Relaxed structures: Mg2AgGaSe4

Films of Mg2AgGaSe4 with (100) faces were cut to different thicknesses. Each has the bulk's composition, and bare surfaces. Indices refer to the conventional cell of the ordered crystal (I-42m). On the tetragonal axes of the simpler crystal in which Ga and Ag aren't told apart, (100) is of the type {110}. The in-plane lattice was held at the bulk's, and all atoms relaxed.

The (100) surface of Mg2AgGaSe4 (I-42m), 6.0 Å film, relaxed in HSE06:
16
Lattice="11.3759 0 0 0 6.0195 0 0 0 18.7768" pbc="T T F"
Se 9.94 1.643 6.246
Se 1.436 4.377 6.246
Ga 0 3.01 7.437
Mg 9.066 0.312 8.078
Mg 2.31 5.707 8.078
Ag 5.688 3.01 8.66
Se 1.46 1.813 9.229
Se 9.916 4.206 9.229
Se 7.148 1.196 9.548
Se 4.228 4.823 9.548
Ag 0 0 10.117
Mg 3.378 2.697 10.698
Mg 7.998 3.322 10.698
Ga 5.688 0 11.34
Se 4.252 1.367 12.531
Se 7.124 4.653 12.531

The (100) surface of Mg2AgGaSe4 (I-42m), 6.0 Å film, relaxed in PBEsol:
16
Lattice="11.3672 0 0 0 5.9556 0 0 0 18.7768" pbc="T T F"
Se 9.952 1.609 6.207
Se 1.415 4.346 6.207
Ga 0 2.978 7.414
Mg 9.081 0.31 8.066
Mg 2.286 5.646 8.066
Ag 5.684 2.978 8.835
Se 1.46 1.832 9.223
Se 9.907 4.124 9.223
Se 7.144 1.146 9.554
Se 4.223 4.81 9.554
Ag 0 0 9.942
Mg 3.397 2.668 10.711
Mg 7.97 3.288 10.711
Ga 5.684 0 11.362
Se 4.268 1.369 12.57
Se 7.099 4.587 12.57

The (100) surface of Mg2AgGaSe4 (I-42m), 6.0 Å film, relaxed in r2SCAN:
16
Lattice="11.3285 0 0 0 6.0116 0 0 0 18.7768" pbc="T T F"
Se 9.903 1.633 6.225
Se 1.425 4.378 6.225
Ga 0 3.006 7.412
Mg 9.021 0.308 8.059
Mg 2.308 5.704 8.059
Ag 5.664 3.006 8.774
Se 1.471 1.828 9.204
Se 9.857 4.183 9.204
Se 7.135 1.177 9.572
Se 4.193 4.834 9.572
Ag 0 0 10.003
Mg 3.357 2.698 10.718
Mg 7.972 3.314 10.718
Ga 5.664 0 11.364
Se 4.239 1.373 12.552
Se 7.089 4.639 12.552

The (100) surface of Mg2AgGaSe4 (I-42m), 8.9 Å film, relaxed in HSE06:
24
Lattice="11.3759 0 0 0 6.0195 0 0 0 21.7546" pbc="T T F"
Se 9.844 1.784 6.249
Se 1.532 4.236 6.249
Ga 0 3.01 7.503
Mg 9.198 0.289 8.026
Mg 2.178 5.73 8.026
Ag 5.688 3.01 8.625
Se 1.323 1.691 9.242
Se 10.053 4.328 9.242
Se 7.212 1.262 9.473
Se 4.164 4.758 9.473
Ag 0 0 10.877
Ga 5.688 0 10.877
Mg 2.766 3.01 10.877
Mg 8.61 3.01 10.877
Se 4.164 1.262 12.281
Se 7.212 4.758 12.281
Se 10.053 1.691 12.512
Se 1.323 4.328 12.512
Ag 5.688 3.01 13.129
Mg 2.178 0.289 13.729
Mg 9.198 5.73 13.729
Ga 0 3.01 14.251
Se 1.532 1.784 15.506
Se 9.844 4.236 15.506

The (100) surface of Mg2AgGaSe4 (I-42m), 8.9 Å film, relaxed in PBEsol:
24
Lattice="11.3672 0 0 0 5.9556 0 0 0 21.7546" pbc="T T F"
Se 9.836 1.793 6.244
Se 1.531 4.163 6.244
Ga 0 2.978 7.533
Mg 9.249 0.281 8.024
Mg 2.118 5.675 8.024
Ag 5.684 2.978 8.876
Se 1.291 1.676 9.286
Se 10.076 4.28 9.286
Se 7.227 1.215 9.452
Se 4.14 4.741 9.452
Ag 0 0 10.877
Ga 5.684 0 10.877
Mg 2.802 2.978 10.877
Mg 8.565 2.978 10.877
Se 4.14 1.215 12.303
Se 7.227 4.741 12.303
Se 10.076 1.676 12.468
Se 1.291 4.28 12.468
Ag 5.684 2.978 12.879
Mg 2.118 0.281 13.731
Mg 9.249 5.675 13.731
Ga 0 2.978 14.222
Se 1.531 1.793 15.51
Se 9.836 4.163 15.51

The (100) surface of Mg2AgGaSe4 (I-42m), 8.9 Å film, relaxed in r2SCAN:
24
Lattice="11.3285 0 0 0 6.0116 0 0 0 21.7546" pbc="T T F"
Se 9.807 1.787 6.238
Se 1.522 4.225 6.238
Ga 0 3.006 7.503
Mg 9.157 0.275 7.997
Mg 2.172 5.737 7.997
Ag 5.664 3.006 8.745
Se 1.316 1.687 9.24
Se 10.012 4.325 9.24
Se 7.199 1.244 9.472
Se 4.129 4.768 9.472
Ag 0 0 10.877
Ga 5.664 0 10.877
Mg 2.749 3.006 10.877
Mg 8.58 3.006 10.877
Se 4.129 1.244 12.282
Se 7.199 4.768 12.282
Se 10.012 1.687 12.514
Se 1.316 4.325 12.514
Ag 5.664 3.006 13.01
Mg 2.172 0.275 13.758
Mg 9.157 5.737 13.758
Ga 0 3.006 14.251
Se 1.522 1.787 15.517
Se 9.807 4.225 15.517

The (100) surface of Mg2AgGaSe4 (I-42m), 11.9 Å film, relaxed in HSE06:
32
Lattice="11.3759 0 0 0 6.0195 0 0 0 24.7324" pbc="T T F"
Se 9.864 1.75 6.211
Se 1.512 4.27 6.211
Ga 0 3.01 7.449
Mg 9.173 0.289 8.003
Mg 2.203 5.73 8.003
Ag 5.688 3.01 8.737
Se 1.351 1.72 9.196
Se 10.025 4.299 9.196
Se 7.218 1.221 9.491
Se 4.158 4.799 9.491
Ag 0 0 10.698
Mg 2.811 2.992 10.85
Mg 8.565 3.028 10.85
Ga 5.688 0 10.952
Se 4.307 1.449 12.286
Se 7.069 4.571 12.286
Se 9.995 1.561 12.447
Se 1.381 4.458 12.447
Ga 0 3.01 13.781
Mg 8.499 0.018 13.883
Mg 2.877 6.001 13.883
Ag 5.688 3.01 14.035
Se 1.53 1.789 15.242
Se 9.846 4.231 15.242
Se 7.039 1.29 15.537
Se 4.337 4.73 15.537
Ag 0 0 15.995
Mg 3.485 2.721 16.73
Mg 7.891 3.299 16.73
Ga 5.688 0 17.283
Se 4.176 1.26 18.521
Se 7.2 4.759 18.521

The (100) surface of Mg2AgGaSe4 (I-42m), 11.9 Å film, relaxed in PBEsol:
32
Lattice="11.3672 0 0 0 5.9556 0 0 0 24.7324" pbc="T T F"
Se 9.864 1.724 6.211
Se 1.503 4.231 6.211
Ga 0 2.978 7.451
Mg 9.223 0.311 8.057
Mg 2.144 5.644 8.057
Ag 5.684 2.978 9.008
Se 1.342 1.729 9.223
Se 10.026 4.227 9.223
Se 7.215 1.167 9.524
Se 4.152 4.788 9.524
Ag 0 0 10.622
Mg 2.839 2.965 10.871
Mg 8.528 2.991 10.871
Ga 5.684 0 11.025
Se 4.333 1.479 12.354
Se 10.017 1.499 12.378
Se 1.35 4.456 12.378
Se 7.034 4.477 12.354
Ga 0 2.978 13.707
Mg 8.523 0.013 13.862
Mg 2.844 5.942 13.862
Ag 5.684 2.978 14.11
Se 1.532 1.81 15.208
Se 9.836 4.145 15.208
Se 7.025 1.249 15.509
Se 4.342 4.706 15.509
Ag 0 0 15.725
Mg 3.539 2.666 16.675
Mg 7.828 3.289 16.675
Ga 5.684 0 17.281
Se 4.181 1.254 18.522
Se 7.187 4.702 18.522

The (100) surface of Mg2AgGaSe4 (I-42m), 11.9 Å film, relaxed in r2SCAN:
32
Lattice="11.3285 0 0 0 6.0116 0 0 0 24.7324" pbc="T T F"
Se 9.835 1.741 6.204
Se 1.494 4.271 6.204
Ga 0 3.006 7.448
Mg 9.132 0.278 7.989
Mg 2.196 5.733 7.989
Ag 5.664 3.006 8.855
Se 1.359 1.728 9.193
Se 9.969 4.284 9.193
Se 7.199 1.199 9.498
Se 4.13 4.813 9.498
Ag 0 0 10.654
Mg 2.802 2.997 10.857
Mg 8.526 3.015 10.857
Ga 5.664 0 10.968
Se 4.301 1.463 12.298
Se 7.028 4.549 12.298
Se 9.965 1.543 12.434
Se 1.363 4.469 12.434
Ga 0 3.006 13.765
Mg 8.466 0.009 13.875
Mg 2.862 6.003 13.875
Ag 5.664 3.006 14.078
Se 1.534 1.807 15.234
Se 9.794 4.204 15.234
Se 7.023 1.278 15.54
Se 4.305 4.734 15.54
Ag 0 0 15.878
Mg 3.468 2.727 16.744
Mg 7.861 3.284 16.744
Ga 5.664 0 17.285
Se 4.17 1.265 18.528
Se 7.158 4.746 18.528

The (100) surface of Mg2AgGaSe4 (I-42m), 14.9 Å film, relaxed in HSE06:
40
Lattice="11.3759 0 0 0 6.0195 0 0 0 27.7102" pbc="T T F"
Se 9.85 1.773 6.203
Se 1.526 4.246 6.203
Ga 0 3.01 7.449
Mg 9.183 0.287 7.981
Mg 2.193 5.732 7.981
Ag 5.688 3.01 8.683
Se 1.323 1.697 9.197
Se 10.053 4.322 9.197
Se 7.219 1.23 9.454
Se 4.157 4.79 9.454
Ag 0 0 10.783
Mg 2.797 2.989 10.818
Mg 8.579 3.03 10.818
Ga 5.688 0 10.9
Se 4.286 1.421 12.241
Se 7.09 4.599 12.241
Se 9.974 1.612 12.46
Se 1.402 4.407 12.46
Mg 2.834 0 13.855
Mg 8.541 0 13.855
Ga 0 3.01 13.855
Ag 5.688 3.01 13.855
Se 1.402 1.612 15.25
Se 9.974 4.407 15.25
Se 7.09 1.421 15.469
Se 4.286 4.599 15.469
Ga 5.688 0 16.81
Ag 0 0 16.927
Mg 2.797 3.03 16.892
Mg 8.579 2.989 16.892
Se 4.157 1.23 18.256
Se 7.219 4.79 18.256
Se 10.053 1.697 18.513
Se 1.323 4.322 18.513
Ag 5.688 3.01 19.027
Mg 2.193 0.287 19.729
Mg 9.183 5.732 19.729
Ga 0 3.01 20.261
Se 1.526 1.773 21.507
Se 9.85 4.246 21.507

The (100) surface of Mg2AgGaSe4 (I-42m), 14.9 Å film, relaxed in PBEsol:
40
Lattice="11.3672 0 0 0 5.9556 0 0 0 27.7102" pbc="T T F"
Se 9.835 1.777 6.225
Se 1.533 4.179 6.225
Ga 0 2.978 7.489
Mg 9.225 0.294 8.025
Mg 2.142 5.662 8.025
Ag 5.684 2.978 8.947
Se 1.293 1.685 9.256
Se 10.075 4.271 9.256
Se 7.222 1.182 9.481
Se 4.145 4.774 9.481
Ag 0 0 10.791
Mg 2.809 2.97 10.841
Mg 8.558 2.986 10.841
Ga 5.684 0 10.955
Se 4.293 1.434 12.288
Se 7.074 4.522 12.288
Se 9.992 1.572 12.444
Se 1.375 4.383 12.444
Mg 2.818 0 13.855
Mg 8.549 0 13.855
Ga 0 2.978 13.855
Ag 5.684 2.978 13.855
Se 1.375 1.572 15.266
Se 9.992 4.383 15.266
Se 7.074 1.434 15.422
Se 4.293 4.522 15.422
Ga 5.684 0 16.755
Ag 0 0 16.919
Mg 2.809 2.986 16.869
Mg 8.558 2.97 16.869
Se 4.145 1.182 18.229
Se 7.222 4.774 18.229
Se 10.075 1.685 18.454
Se 1.293 4.271 18.454
Ag 5.684 2.978 18.764
Mg 2.142 0.294 19.685
Mg 9.225 5.662 19.685
Ga 0 2.978 20.221
Se 1.533 1.777 21.485
Se 9.835 4.179 21.485

The (100) surface of Mg2AgGaSe4 (I-42m), 14.9 Å film, relaxed in r2SCAN:
40
Lattice="11.3285 0 0 0 6.0116 0 0 0 27.7102" pbc="T T F"
Se 9.814 1.772 6.197
Se 1.514 4.239 6.197
Ga 0 3.006 7.451
Mg 9.139 0.276 7.963
Mg 2.189 5.736 7.963
Ag 5.664 3.006 8.797
Se 1.323 1.697 9.196
Se 10.005 4.314 9.196
Se 7.201 1.21 9.461
Se 4.128 4.802 9.461
Ag 0 0 10.767
Mg 2.783 2.991 10.821
Mg 8.546 3.02 10.821
Ga 5.664 0 10.912
Se 4.268 1.425 12.248
Se 7.06 4.586 12.248
Se 9.94 1.605 12.457
Se 1.388 4.407 12.457
Mg 2.819 0 13.855
Mg 8.509 0 13.855
Ga 0 3.006 13.855
Ag 5.664 3.006 13.855
Se 1.388 1.605 15.253
Se 9.94 4.407 15.253
Se 7.06 1.425 15.463
Se 4.268 4.586 15.463
Ga 5.664 0 16.798
Ag 0 0 16.944
Mg 2.783 3.02 16.89
Mg 8.546 2.991 16.89
Se 4.128 1.21 18.25
Se 7.201 4.802 18.25
Se 10.005 1.697 18.514
Se 1.323 4.314 18.514
Ag 5.664 3.006 18.913
Mg 2.189 0.276 19.747
Mg 9.139 5.736 19.747
Ga 0 3.006 20.259
Se 1.514 1.772 21.514
Se 9.814 4.239 21.514

The (100) surface of Mg2AgGaSe4 (I-42m), 14.9 Å film, relaxed in r2SCAN+rVV10:
40
Lattice="11.2707 0 0 0 5.9882 0 0 0 27.7102" pbc="T T F"
Se 9.753 1.776 6.207
Se 1.517 4.212 6.207
Ga 0 2.994 7.471
Mg 9.089 0.263 7.959
Mg 2.182 5.725 7.959
Ag 5.635 2.994 8.833
Se 1.311 1.69 9.213
Se 9.96 4.299 9.213
Se 7.169 1.195 9.471
Se 4.101 4.793 9.471
Ag 0 0 10.785
Mg 2.769 2.985 10.825
Mg 8.502 3.004 10.825
Ga 5.635 0 10.924
Se 4.245 1.426 12.254
Se 7.025 4.562 12.254
Se 9.889 1.596 12.459
Se 1.381 4.392 12.459
Mg 2.807 0 13.855
Mg 8.463 0 13.855
Ga 0 2.994 13.855
Ag 5.635 2.994 13.855
Se 1.381 1.596 15.251
Se 9.889 4.392 15.251
Se 7.025 1.426 15.456
Se 4.245 4.562 15.456
Ga 5.635 0 16.786
Ag 0 0 16.925
Mg 2.769 3.004 16.885
Mg 8.502 2.985 16.885
Se 4.101 1.195 18.24
Se 7.169 4.793 18.24
Se 9.96 1.69 18.498
Se 1.311 4.299 18.498
Ag 5.635 2.994 18.878
Mg 2.182 0.263 19.751
Mg 9.089 5.725 19.751
Ga 0 2.994 20.239
Se 1.517 1.776 21.503
Se 9.753 4.212 21.503
